Relaxed structures from a DFT study of Nb on Ru's site at the basal ⟨a⟩ edge dislocation in Ru (P63/mmc)

They can include metastable forms and reference structures, such as a clean host or a free molecule. Learned potentials proposed many of the starting structures, and made any amorphous part.

The defect in the dipole's cell (NbRu743), relaxed in PBEsol with the first 500 atoms held:
744
Lattice="41.8698 0 0 0.0729 25.5336 2.3305 0 0 9.3219" pbc="T T T"
Ru 9.901 5.577 0.554
Ru 4.471 1.298 0.74
Ru 15.733 1.311 0.733
Ru 7.262 1.406 0.698
Ru 10.095 1.443 0.69
Ru 12.938 1.419 0.696
Ru 4.173 5.471 0.749
Ru 16.022 5.474 0.738
Ru 7.103 5.578 0.681
Ru 13.245 5.621 0.669
Ru 21.319 1.009 0.784
Ru 40.768 1.008 0.784
Ru 1.676 1.15 0.764
Ru 18.534 1.159 0.763
Ru 26.981 4.971 0.786
Ru 35.134 4.976 0.785
Ru 24.264 5.072 0.781
Ru 37.849 5.077 0.781
Ru 21.541 5.201 0.775
Ru 40.57 5.202 0.775
Ru 1.43 5.335 0.768
Ru 18.815 5.339 0.767
Ru 8.628 3.496 1.405
Ru 11.547 3.532 1.365
Ru 0.19 3.17 1.537
Ru 20.036 3.173 1.536
Ru 2.963 3.311 1.514
Ru 17.249 3.324 1.504
Ru 5.788 3.47 1.456
Ru 14.428 3.473 1.461
Ru 31.063 7.032 1.546
Ru 25.691 7.139 1.548
Ru 28.376 7.061 1.546
Ru 33.751 7.065 1.547
Ru 36.436 7.144 1.549
Ru 23.187 11.537 1.545
Ru 38.963 11.541 1.546
Ru 22.799 3.031 1.552
Ru 39.3 3.033 1.553
Ru 23.013 7.254 1.551
Ru 39.115 7.257 1.551
Ru 20.35 7.39 1.56
Ru 41.782 7.389 1.557
Ru 2.553 7.53 1.575
Ru 17.712 7.539 1.58
Ru 5.15 7.698 1.622
Ru 15.136 7.723 1.636
Ru 20.576 11.691 1.563
Ru 41.578 11.687 1.561
Ru 2.316 11.837 1.58
Ru 17.971 11.848 1.583
Ru 4.92 11.984 1.602
Ru 15.368 11.998 1.605
Ru 7.533 12.089 1.621
Ru 10.146 12.115 1.636
Ru 12.755 12.094 1.623
Ru 20.738 16.004 1.55
Ru 41.43 16 1.55
Ru 2.19 16.139 1.56
Ru 18.112 16.15 1.561
Ru 4.835 16.262 1.568
Ru 7.493 16.35 1.574
Ru 15.468 16.273 1.569
Ru 10.153 16.38 1.577
Ru 12.812 16.356 1.575
Ru 7.663 7.888 1.708
Ru 12.62 7.874 1.74
Ru 10.159 7.818 1.769
Ru 11.422 5.6 2.842
Ru 8.68 5.588 2.918
Ru 8.665 1.425 3.028
Ru 11.523 1.447 3.008
Ru 14.332 1.374 3.049
Ru 5.598 5.536 3.048
Ru 0.287 1.079 3.105
Ru 19.927 1.083 3.104
Ru 3.072 1.224 3.084
Ru 17.135 1.235 3.081
Ru 5.876 1.366 3.051
Ru 28.34 4.937 3.118
Ru 33.775 4.941 3.117
Ru 25.622 5.018 3.114
Ru 36.492 5.023 3.114
Ru 22.904 5.135 3.109
Ru 39.209 5.138 3.109
Ru 0.062 5.268 3.103
Ru 20.179 5.269 3.102
Ru 2.804 5.402 3.094
Ru 17.424 5.408 3.087
Ru 14.637 5.551 3.055
Ru 28.409 9.181 3.082
Ru 31.069 9.156 3.08
Ru 33.728 9.185 3.083
Ru 25.753 9.265 3.088
Ru 36.386 9.271 3.089
Ru 23.11 9.389 3.096
Ru 39.031 9.393 3.096
Ru 20.483 9.535 3.108
Ru 41.662 9.532 3.106
Ru 2.405 9.682 3.123
Ru 17.877 9.694 3.126
Ru 20.646 13.848 3.094
Ru 41.514 13.845 3.095
Ru 2.259 13.991 3.11
Ru 18.035 14.002 3.112
Ru 4.883 14.128 3.126
Ru 15.413 14.139 3.127
Ru 7.516 14.218 3.138
Ru 12.781 14.225 3.141
Ru 10.149 14.255 3.145
Ru 2.106 18.274 3.105
Ru 18.208 18.285 3.106
Ru 4.784 18.389 3.108
Ru 15.529 18.399 3.109
Ru 7.47 18.469 3.11
Ru 10.157 18.503 3.111
Ru 12.845 18.476 3.11
Ru 1.918 22.499 3.104
Ru 18.419 22.509 3.104
Ru 4.67 22.621 3.091
Ru 15.664 22.633 3.09
Ru 7.418 22.709 3.08
Ru 10.166 22.745 3.076
Ru 12.916 22.717 3.08
Ru 4.992 9.849 3.151
Ru 15.295 9.866 3.158
Ru 7.577 9.971 3.202
Ru 10.145 9.992 3.228
Ru 12.716 9.982 3.209
Ru 10.095 3.496 3.707
Ru 12.965 3.523 3.729
Ru 4.374 3.387 3.818
Ru 15.847 3.402 3.819
Ru 7.219 3.535 3.766
Ru 6.004 24.78 3.836
Ru 14.339 24.794 3.835
Ru 8.776 24.852 3.818
Ru 11.563 24.857 3.816
Ru 24.178 2.965 3.89
Ru 37.924 2.969 3.89
Ru 21.42 3.101 3.875
Ru 40.679 3.101 3.876
Ru 1.574 3.241 3.858
Ru 18.645 3.248 3.851
Ru 29.719 7.038 3.877
Ru 32.407 7.041 3.877
Ru 27.032 7.095 3.877
Ru 35.094 7.098 3.878
Ru 24.351 7.192 3.88
Ru 37.776 7.198 3.88
Ru 21.679 7.32 3.885
Ru 40.451 7.322 3.884
Ru 1.236 7.458 3.894
Ru 19.028 7.463 3.896
Ru 3.858 7.61 3.922
Ru 16.419 7.627 3.931
Ru 24.496 11.463 3.868
Ru 37.652 11.47 3.869
Ru 21.881 11.614 3.884
Ru 40.271 11.614 3.884
Ru 1.012 11.762 3.901
Ru 19.273 11.769 3.903
Ru 3.618 11.914 3.922
Ru 16.671 11.926 3.925
Ru 6.225 12.043 3.942
Ru 14.065 12.057 3.946
Ru 0.873 16.07 3.886
Ru 19.427 16.079 3.886
Ru 3.511 16.205 3.895
Ru 16.792 16.215 3.895
Ru 6.163 16.311 3.901
Ru 14.141 16.321 3.902
Ru 8.823 16.374 3.906
Ru 11.482 16.376 3.906
Ru 0.649 20.329 3.881
Ru 19.677 20.339 3.882
Ru 3.369 20.455 3.876
Ru 16.955 20.466 3.876
Ru 6.086 20.557 3.871
Ru 8.803 20.618 3.868
Ru 11.521 20.618 3.868
Ru 14.239 20.567 3.871
Ru 0.451 24.524 3.873
Ru 19.899 24.53 3.872
Ru 3.228 24.663 3.855
Ru 17.116 24.674 3.852
Ru 6.408 7.809 3.983
Ru 13.884 7.835 4.021
Ru 8.841 12.116 3.961
Ru 11.449 12.112 3.962
Ru 8.9 7.882 4.086
Ru 11.399 7.853 4.086
Ru 10.269 5.571 5.209
Ru 13.051 5.58 5.301
Ru 21.319 1.009 5.445
Ru 40.768 1.008 5.445
Ru 1.677 1.151 5.426
Ru 18.533 1.158 5.423
Ru 4.471 1.296 5.399
Ru 15.732 1.314 5.398
Ru 7.263 1.408 5.362
Ru 10.099 1.441 5.35
Ru 12.938 1.415 5.354
Ru 26.981 4.971 5.446
Ru 35.133 4.976 5.447
Ru 24.264 5.072 5.442
Ru 37.85 5.078 5.442
Ru 21.542 5.2 5.436
Ru 40.57 5.203 5.437
Ru 1.424 5.335 5.429
Ru 18.805 5.34 5.428
Ru 4.2 5.466 5.408
Ru 16.055 5.485 5.403
Ru 6.974 5.611 5.356
Ru 27.08 9.217 5.416
Ru 29.738 9.161 5.411
Ru 32.398 9.161 5.412
Ru 35.058 9.222 5.416
Ru 24.429 9.324 5.422
Ru 37.711 9.328 5.423
Ru 21.794 9.461 5.431
Ru 40.349 9.462 5.431
Ru 1.101 9.605 5.444
Ru 19.177 9.613 5.447
Ru 21.949 13.77 5.415
Ru 40.21 13.77 5.416
Ru 0.951 13.918 5.433
Ru 19.341 13.926 5.434
Ru 3.57 14.062 5.449
Ru 0.77 18.21 5.434
Ru 19.542 18.219 5.433
Ru 3.444 18.335 5.437
Ru 16.87 18.346 5.438
Ru 6.126 18.435 5.439
Ru 14.188 18.442 5.44
Ru 8.813 18.493 5.441
Ru 11.502 18.498 5.441
Ru 0.54 22.431 5.442
Ru 19.799 22.439 5.442
Ru 3.295 22.563 5.428
Ru 17.041 22.574 5.428
Ru 6.044 22.671 5.416
Ru 8.793 22.734 5.408
Ru 11.54 22.739 5.406
Ru 14.29 22.681 5.415
Ru 3.703 9.761 5.466
Ru 16.585 9.782 5.469
Ru 6.28 9.925 5.505
Ru 14.003 9.938 5.516
Ru 16.725 14.076 5.45
Ru 6.198 14.183 5.463
Ru 8.833 14.246 5.474
Ru 14.098 14.19 5.466
Ru 11.465 14.251 5.474
Ru 8.864 9.995 5.552
Ru 11.425 9.997 5.553
Ru 8.654 3.524 6.037
Ru 5.778 3.46 6.131
Ru 11.563 3.492 6.06
Ru 14.411 3.491 6.104
Ru 10.173 24.868 6.145
Ru 22.8 3.03 6.213
Ru 39.301 3.033 6.214
Ru 0.189 3.17 6.199
Ru 20.034 3.174 6.195
Ru 2.968 3.313 6.171
Ru 17.253 3.323 6.17
Ru 31.063 7.032 6.207
Ru 25.691 7.139 6.209
Ru 28.375 7.061 6.207
Ru 33.75 7.065 6.208
Ru 36.436 7.144 6.209
Ru 23.013 7.254 6.212
Ru 39.115 7.258 6.212
Ru 20.35 7.39 6.219
Ru 41.782 7.389 6.219
Ru 2.556 7.528 6.234
Ru 17.717 7.541 6.242
Ru 23.187 11.538 6.206
Ru 38.963 11.541 6.207
Ru 20.576 11.691 6.224
Ru 41.578 11.687 6.222
Ru 2.316 11.837 6.241
Ru 17.971 11.849 6.244
Ru 20.739 16.005 6.21
Ru 41.43 15.999 6.211
Ru 2.19 16.139 6.221
Ru 18.112 16.15 6.222
Ru 4.835 16.262 6.229
Ru 7.493 16.349 6.235
Ru 15.468 16.273 6.23
Ru 10.152 16.38 6.238
Ru 12.812 16.356 6.235
Ru 2.01 20.394 6.209
Ru 18.316 20.404 6.209
Ru 4.727 20.509 6.204
Ru 15.597 20.52 6.204
Ru 7.445 20.594 6.2
Ru 10.162 20.626 6.198
Ru 12.879 20.6 6.2
Ru 21.291 24.456 6.213
Ru 40.931 24.453 6.213
Ru 1.84 24.595 6.194
Ru 18.507 24.604 6.193
Ru 4.617 24.726 6.174
Ru 15.727 24.736 6.174
Ru 7.388 24.823 6.159
Ru 12.949 24.831 6.153
Ru 5.148 7.696 6.282
Ru 15.139 7.734 6.302
Ru 4.92 11.984 6.263
Ru 15.369 11.998 6.266
Ru 7.533 12.088 6.28
Ru 10.145 12.115 6.297
Ru 12.755 12.094 6.286
Ru 10.139 7.82 6.431
Ru 7.669 7.877 6.381
Ru 12.633 7.89 6.387
Ru 8.727 5.606 7.514
Ru 11.46 5.591 7.553
Ru 3.073 1.223 7.745
Ru 17.135 1.237 7.741
Ru 5.872 1.363 7.715
Ru 8.673 1.441 7.674
Ru 11.529 1.432 7.689
Ru 14.325 1.382 7.705
Ru 5.578 5.539 7.727
Ru 14.614 5.551 7.693
Ru 28.409 9.181 7.743
Ru 31.068 9.156 7.74
Ru 33.728 9.184 7.744
Ru 25.753 9.266 7.749
Ru 7.418 22.709 7.742
Ru 10.167 22.744 7.737
Ru 12.915 22.716 7.74
Ru 0.286 1.079 7.766
Ru 19.926 1.083 7.765
Ru 28.34 4.937 7.779
Ru 33.775 4.941 7.779
Ru 25.622 5.018 7.775
Ru 36.492 5.023 7.775
Ru 22.904 5.135 7.77
Ru 39.209 5.138 7.77
Ru 0.06 5.268 7.764
Ru 20.178 5.269 7.763
Ru 2.807 5.401 7.752
Ru 17.427 5.41 7.752
Ru 36.386 9.271 7.75
Ru 23.109 9.389 7.757
Ru 39.031 9.393 7.757
Ru 20.483 9.535 7.768
Ru 41.662 9.532 7.768
Ru 2.405 9.682 7.783
Ru 17.878 9.694 7.788
Ru 4.992 9.846 7.812
Ru 15.296 9.871 7.82
Ru 20.646 13.849 7.755
Ru 41.515 13.844 7.756
Ru 2.259 13.991 7.771
Ru 18.035 14.002 7.772
Ru 4.883 14.127 7.786
Ru 15.413 14.14 7.789
Ru 7.516 14.219 7.8
Ru 12.781 14.225 7.801
Ru 10.149 14.255 7.806
Ru 2.105 18.275 7.767
Ru 18.207 18.285 7.767
Ru 4.785 18.389 7.769
Ru 15.53 18.399 7.77
Ru 7.469 18.47 7.771
Ru 10.158 18.503 7.772
Ru 12.845 18.476 7.771
Ru 1.919 22.499 7.765
Ru 18.419 22.508 7.765
Ru 4.671 22.622 7.751
Ru 15.664 22.633 7.752
Ru 7.572 9.978 7.861
Ru 10.147 9.992 7.889
Ru 12.711 9.979 7.872
Ru 7.233 3.523 8.403
Ru 10.09 3.501 8.373
Ru 12.978 3.547 8.415
Ru 21.419 3.101 8.536
Ru 40.678 3.101 8.538
Ru 1.576 3.241 8.517
Ru 18.647 3.249 8.515
Ru 4.365 3.387 8.488
Ru 15.836 3.402 8.469
Ru 29.719 7.039 8.538
Ru 32.407 7.04 8.538
Ru 27.032 7.094 8.539
Ru 35.094 7.1 8.539
Ru 24.351 7.193 8.541
Ru 37.776 7.197 8.541
Ru 21.679 7.32 8.545
Ru 40.451 7.322 8.545
Ru 24.496 11.464 8.529
Ru 37.652 11.469 8.53
Ru 21.881 11.613 8.545
Ru 40.271 11.614 8.545
Ru 0.873 16.071 8.547
Ru 19.428 16.078 8.547
Ru 0.649 20.33 8.542
Ru 19.678 20.338 8.543
Ru 3.37 20.455 8.537
Ru 16.956 20.466 8.537
Ru 6.086 20.557 8.532
Ru 8.803 20.615 8.529
Ru 11.521 20.622 8.529
Ru 14.238 20.566 8.532
Ru 0.45 24.524 8.534
Ru 19.899 24.531 8.533
Ru 3.229 24.663 8.515
Ru 17.116 24.675 8.513
Ru 6.003 24.781 8.498
Ru 8.778 24.85 8.479
Ru 14.338 24.793 8.495
Ru 11.565 24.858 8.479
Ru 24.178 2.964 8.551
Ru 37.923 2.969 8.551
Ru 1.237 7.458 8.554
Ru 19.03 7.463 8.559
Ru 3.858 7.607 8.583
Ru 16.42 7.631 8.595
Ru 1.012 11.762 8.562
Ru 19.273 11.769 8.564
Ru 3.618 11.912 8.583
Ru 16.671 11.928 8.587
Ru 6.224 12.047 8.604
Ru 8.841 12.112 8.62
Ru 11.449 12.118 8.625
Ru 14.064 12.053 8.607
Ru 3.511 16.204 8.556
Ru 16.792 16.216 8.557
Ru 6.163 16.312 8.562
Ru 14.141 16.32 8.564
Ru 8.823 16.373 8.567
Ru 11.483 16.377 8.567
Ru 6.411 7.811 8.66
Ru 13.888 7.837 8.66
Ru 8.905 7.877 8.739
Ru 11.405 7.865 8.753
Ru 27.08 9.218 10.076
Ru 29.738 9.159 10.072
Ru 32.398 9.162 10.073
Ru 35.058 9.221 10.077
Ru 24.429 9.323 10.083
Ru 37.71 9.328 10.084
Ru 21.794 9.461 10.093
Ru 40.349 9.461 10.092
Ru 1.102 9.605 10.105
Ru 19.177 9.613 10.107
Ru 3.701 9.763 10.126
Ru 16.581 9.779 10.133
Ru 21.949 13.771 10.076
Ru 40.21 13.77 10.077
Ru 0.951 13.918 10.094
Ru 19.341 13.926 10.095
Ru 3.57 14.063 10.11
Ru 16.725 14.075 10.112
Ru 6.198 14.181 10.124
Ru 8.833 14.248 10.134
Ru 11.465 14.249 10.136
Ru 14.098 14.192 10.126
Ru 0.77 18.21 10.094
Ru 19.542 18.219 10.095
Ru 3.444 18.335 10.098
Ru 16.87 18.346 10.099
Ru 6.126 18.434 10.101
Ru 14.188 18.444 10.101
Ru 8.813 18.495 10.102
Ru 11.502 18.497 10.102
Ru 0.54 22.431 10.102
Ru 19.8 22.439 10.104
Ru 3.295 22.563 10.089
Ru 17.041 22.575 10.089
Ru 6.044 22.671 10.077
Ru 8.793 22.735 10.068
Ru 11.541 22.739 10.069
Ru 14.289 22.68 10.076
Ru 6.283 9.923 10.167
Ru 14.004 9.938 10.177
Ru 8.863 10.001 10.21
Ru 11.424 9.991 10.218
Ru 4.617 24.724 10.837
Ru 15.725 24.739 10.833
Ru 7.392 24.823 10.816
Ru 12.953 24.833 10.817
Ru 10.167 24.869 10.807
Ru 2.01 20.394 10.87
Ru 18.316 20.404 10.87
Ru 4.728 20.509 10.865
Ru 15.597 20.52 10.865
Ru 7.445 20.593 10.861
Ru 10.162 20.626 10.859
Ru 12.88 20.6 10.861
Ru 21.292 24.456 10.874
Ru 40.932 24.453 10.874
Ru 1.84 24.595 10.855
Ru 18.506 24.604 10.854
Ru 29.664 0.644 0.812
Ru 32.431 0.65 0.812
Ru 26.88 0.744 0.807
Ru 35.218 0.755 0.806
Ru 24.097 0.873 0.797
Ru 37.996 0.878 0.796
Ru 29.7 4.907 0.785
Ru 32.413 4.911 0.785
Ru 28.436 11.305 1.525
Ru 31.072 11.271 1.522
Ru 33.71 11.31 1.527
Ru 25.806 11.4 1.535
Ru 36.341 11.409 1.536
Ru 31.074 15.496 1.473
Ru 33.653 15.548 1.499
Ru 28.506 15.55 1.489
Ru 25.931 15.686 1.523
Ru 36.225 15.703 1.527
Ru 23.346 15.851 1.54
Ru 38.816 15.854 1.542
Ru 28.309 2.809 1.568
Ru 31.051 2.764 1.57
Ru 33.795 2.815 1.567
Ru 25.557 2.905 1.561
Ru 36.547 2.913 1.561
Ru 31.063 17.644 2.911
Ru 31.078 13.394 3.048
Ru 28.607 17.642 3.011
Ru 33.537 17.669 3.002
Ru 26.093 17.837 3.05
Ru 31.042 0.634 3.146
Ru 28.277 0.684 3.142
Ru 33.825 0.698 3.139
Ru 25.488 0.805 3.133
Ru 36.607 0.814 3.132
Ru 22.706 0.941 3.12
Ru 39.384 0.943 3.119
Ru 31.057 4.903 3.114
Ru 28.46 13.431 3.054
Ru 33.693 13.438 3.058
Ru 25.853 13.544 3.064
Ru 36.301 13.555 3.067
Ru 23.252 13.694 3.079
Ru 38.904 13.698 3.081
Ru 36.066 17.861 3.059
Ru 23.502 18.003 3.086
Ru 38.67 18.007 3.091
Ru 20.87 18.147 3.101
Ru 41.31 18.14 3.101
Ru 23.938 22.227 3.132
Ru 38.28 22.23 3.131
Ru 21.174 22.369 3.117
Ru 41.039 22.364 3.115
Ru 29.608 21.947 3.192
Ru 32.648 21.954 3.202
Ru 26.75 22.089 3.166
Ru 35.487 22.101 3.155
Ru 29.792 15.507 3.808
Ru 32.363 15.517 3.81
Ru 27.216 15.604 3.838
Ru 34.939 15.621 3.845
Ru 29.68 2.779 3.9
Ru 32.422 2.783 3.898
Ru 26.935 2.851 3.895
Ru 35.17 2.86 3.894
Ru 27.12 11.345 3.86
Ru 29.754 11.279 3.852
Ru 32.391 11.282 3.853
Ru 35.027 11.351 3.862
Ru 24.641 15.77 3.864
Ru 37.516 15.78 3.865
Ru 22.045 15.928 3.877
Ru 40.119 15.927 3.878
Ru 34.328 19.94 3.945
Ru 25.127 20.068 3.9
Ru 37.076 20.074 3.896
Ru 22.393 20.202 3.889
Ru 39.81 20.199 3.888
Ru 31.119 24.009 3.942
Ru 28.287 24.11 3.923
Ru 33.96 24.125 3.918
Ru 25.465 24.245 3.901
Ru 36.767 24.255 3.9
Ru 22.676 24.388 3.888
Ru 39.55 24.388 3.886
Ru 27.944 19.948 3.952
Nb 31.117 19.918 4.064
Ru 29.865 17.597 5.309
Ru 32.291 17.609 5.307
Ru 27.36 17.744 5.342
Ru 29.7 4.909 5.446
Ru 32.414 4.91 5.445
Ru 29.768 13.402 5.379
Ru 32.386 13.405 5.38
Ru 27.153 13.478 5.388
Ru 34.999 13.491 5.391
Ru 24.552 13.619 5.402
Ru 37.602 13.625 5.404
Ru 34.796 17.769 5.373
Ru 24.811 17.928 5.407
Ru 37.359 17.935 5.413
Ru 22.192 18.076 5.425
Ru 39.986 18.074 5.426
Ru 29.667 0.647 5.476
Ru 26.884 0.739 5.469
Ru 32.432 0.652 5.474
Ru 35.218 0.754 5.467
Ru 24.098 0.872 5.458
Ru 37.996 0.878 5.457
Ru 28.169 22.012 5.517
Ru 34.075 22.028 5.498
Ru 25.333 22.156 5.475
Ru 36.888 22.164 5.473
Ru 22.555 22.298 5.455
Ru 39.661 22.297 5.451
Ru 31.116 21.906 5.594
Ru 28.501 15.533 6.148
Ru 31.08 15.491 6.137
Ru 28.309 2.807 6.228
Ru 31.052 2.771 6.231
Ru 33.795 2.815 6.229
Ru 25.558 2.905 6.221
Ru 36.547 2.914 6.221
Ru 28.436 11.301 6.186
Ru 31.073 11.273 6.183
Ru 33.71 11.308 6.188
Ru 25.806 11.401 6.196
Ru 36.341 11.409 6.197
Ru 33.652 15.55 6.158
Ru 25.931 15.687 6.185
Ru 36.226 15.701 6.188
Ru 23.346 15.85 6.2
Ru 38.816 15.854 6.202
Ru 26.519 20.006 6.249
Ru 35.689 20.015 6.245
Ru 23.751 20.134 6.225
Ru 38.452 20.135 6.223
Ru 21.031 20.269 6.216
Ru 41.168 20.263 6.215
Ru 32.547 24.074 6.247
Ru 26.872 24.169 6.239
Ru 35.366 24.184 6.238
Ru 24.069 24.317 6.225
Ru 38.161 24.321 6.223
Ru 29.266 19.845 6.339
Ru 32.957 19.874 6.315
Ru 29.692 24.043 6.271
Ru 28.597 17.638 7.642
Ru 31.036 17.644 7.608
Ru 28.459 13.432 7.715
Ru 31.076 13.392 7.71
Ru 33.693 13.438 7.717
Ru 25.851 13.544 7.725
Ru 36.3 13.556 7.728
Ru 23.252 13.694 7.74
Ru 38.904 13.698 7.742
Ru 33.54 17.661 7.659
Ru 26.087 17.838 7.717
Ru 36.062 17.858 7.724
Ru 23.503 18.005 7.748
Ru 31.047 0.637 7.805
Ru 28.273 0.682 7.799
Ru 33.822 0.698 7.804
Ru 25.489 0.805 7.793
Ru 36.607 0.816 7.79
Ru 22.706 0.941 7.781
Ru 39.384 0.943 7.781
Ru 31.057 4.901 7.776
Ru 38.67 18.006 7.75
Ru 20.869 18.146 7.761
Ru 41.311 18.14 7.762
Ru 32.649 21.973 7.846
Ru 26.742 22.088 7.822
Ru 35.487 22.098 7.821
Ru 23.942 22.226 7.795
Ru 38.28 22.231 7.79
Ru 21.172 22.369 7.777
Ru 41.039 22.364 7.777
Ru 29.666 21.885 7.892
Ru 27.12 11.345 8.522
Ru 29.754 11.28 8.515
Ru 32.391 11.282 8.515
Ru 35.026 11.353 8.523
Ru 29.789 15.51 8.464
Ru 32.359 15.516 8.468
Ru 27.212 15.6 8.503
Ru 34.936 15.621 8.506
Ru 24.641 15.77 8.523
Ru 37.517 15.78 8.526
Ru 22.044 15.928 8.538
Ru 40.119 15.927 8.538
Ru 22.386 20.202 8.55
Ru 39.808 20.198 8.548
Ru 22.677 24.387 8.548
Ru 39.55 24.389 8.548
Ru 29.681 2.779 8.56
Ru 32.422 2.783 8.56
Ru 26.935 2.852 8.555
Ru 35.17 2.86 8.555
Ru 27.88 19.926 8.613
Ru 34.257 19.969 8.606
Ru 25.139 20.072 8.562
Ru 37.088 20.072 8.559
Ru 31.124 24.017 8.6
Ru 28.3 24.088 8.577
Ru 33.96 24.122 8.577
Ru 25.467 24.244 8.564
Ru 36.767 24.254 8.561
Ru 31.483 19.86 8.704
Ru 29.864 17.627 9.926
Ru 29.767 13.405 10.039
Ru 32.384 13.411 10.041
Ru 32.289 17.609 9.965
Ru 27.355 17.743 10.026
Ru 34.797 17.764 10.028
Ru 27.155 13.483 10.052
Ru 34.998 13.49 10.051
Ru 24.552 13.618 10.063
Ru 37.602 13.626 10.065
Ru 24.811 17.927 10.064
Ru 37.36 17.937 10.072
Ru 22.191 18.077 10.086
Ru 39.986 18.073 10.088
Ru 25.336 22.158 10.14
Ru 36.888 22.163 10.132
Ru 22.555 22.298 10.115
Ru 39.66 22.298 10.113
Ru 31.119 21.877 10.238
Ru 28.165 22.01 10.171
Ru 34.069 22.047 10.174
Ru 32.934 19.868 10.945
Ru 26.524 20.009 10.917
Ru 35.684 20.017 10.898
Ru 23.75 20.134 10.885
Ru 38.452 20.135 10.885
Ru 21.032 20.269 10.877
Ru 41.167 20.263 10.876
Ru 29.711 24.053 10.91
Ru 32.519 24.05 10.914
Ru 26.869 24.171 10.901
Ru 35.372 24.19 10.9
Ru 24.069 24.317 10.886
Ru 38.159 24.322 10.884
Ru 29.272 19.838 10.964
